Relaxed structures: Al0.875Ga0.125As0.0625Sb0.9375/GaSb on GaSb(001)

Each layer is strained to the substrate's lattice, and an alloy is one quasirandom cell.

A superlattice of the two layers (Al21As2Ga27Sb46), relaxed in r2SCAN:
96
Lattice="8.6394 0 0 0 8.6394 0 0 0 36.7616" pbc="T T T"
Al 4.21 0.003 0.85
Al 0.006 4.316 0.753
Al 4.315 4.316 0.751
Al 0.11 0.003 0.854
As 2.163 0 2.302
Sb 6.476 0.008 2.292
Sb 2.161 4.32 2.298
Sb 6.48 4.312 2.294
Al 2.163 2.058 3.742
Al 2.164 6.582 3.745
Ga 6.477 2.157 3.832
Al 6.479 6.482 3.831
Sb 0.016 2.144 5.329
Sb 4.307 2.15 5.339
Sb 0.023 6.497 5.335
Sb 4.302 6.49 5.345
Al 4.323 0.001 6.903
Al 8.637 0.002 6.897
Al 0.013 4.319 6.87
Ga 4.308 4.318 6.876
Sb 2.16 0.002 8.44
Sb 6.481 0 8.445
Sb 2.165 4.319 8.431
Sb 6.475 4.32 8.435
Al 6.477 2.147 10.004
Al 2.163 2.163 9.98
Al 2.163 6.478 9.982
Al 6.477 6.492 10.005
Sb 0.016 2.142 11.543
Sb 4.304 2.139 11.548
Sb 0.014 6.497 11.547
Sb 4.306 6.5 11.552
Al 0.103 0.002 13.14
Al 4.216 0.002 13.145
Al 0.004 4.316 13.061
Al 4.316 4.316 13.062
Sb 6.48 0.006 14.59
Sb 2.159 4.32 14.605
Sb 6.48 4.311 14.606
As 2.158 8.638 14.582
Al 2.159 2.047 16.032
Al 2.159 6.592 16.038
Ga 6.479 2.149 16.136
Al 6.48 6.487 16.136
Sb 0.018 2.136 17.627
Sb 4.301 2.136 17.626
Sb 0.025 6.503 17.635
Sb 4.294 6.503 17.634
Ga 0.024 4.317 19.141
Ga 4.295 4.317 19.14
Ga 4.321 0.002 19.187
Ga 8.638 0.002 19.187
Sb 2.16 0.003 20.711
Sb 6.479 0 20.709
Sb 2.159 4.317 20.701
Sb 6.479 4.319 20.655
Ga 2.16 2.162 22.233
Ga 6.479 2.172 22.217
Ga 2.16 6.478 22.229
Ga 6.479 6.468 22.216
Sb 4.323 2.165 23.756
Sb 8.636 2.165 23.756
Sb 4.322 6.475 23.754
Sb 8.636 6.475 23.754
Ga 4.321 0 25.283
Ga 8.637 0 25.283
Ga -0.001 4.32 25.288
Ga 4.32 4.32 25.288
Sb 2.16 0 26.818
Sb 6.479 0 26.817
Sb 2.16 4.32 26.818
Sb 6.479 4.32 26.817
Ga 6.479 2.161 28.348
Ga 6.479 6.479 28.347
Ga 2.16 2.163 28.353
Ga 2.16 6.477 28.353
Sb 4.323 2.164 29.883
Sb 8.635 2.164 29.883
Sb 4.324 6.476 29.883
Sb 8.635 6.476 29.882
Ga -0.001 0 31.407
Ga 4.32 0 31.407
Ga 4.329 4.32 31.425
Ga 8.63 4.32 31.425
Sb 6.48 0 32.934
Sb 2.159 4.321 32.937
Sb 2.159 8.638 32.929
Sb 6.48 4.32 32.986
Ga 6.48 2.131 34.497
Ga 2.159 2.157 34.455
Ga 2.159 6.482 34.461
Ga 6.48 6.509 34.498
Sb 0.023 2.132 36.012
Sb 4.297 2.133 36.01
Sb 0.019 6.507 36.018
Sb 4.301 6.506 36.016
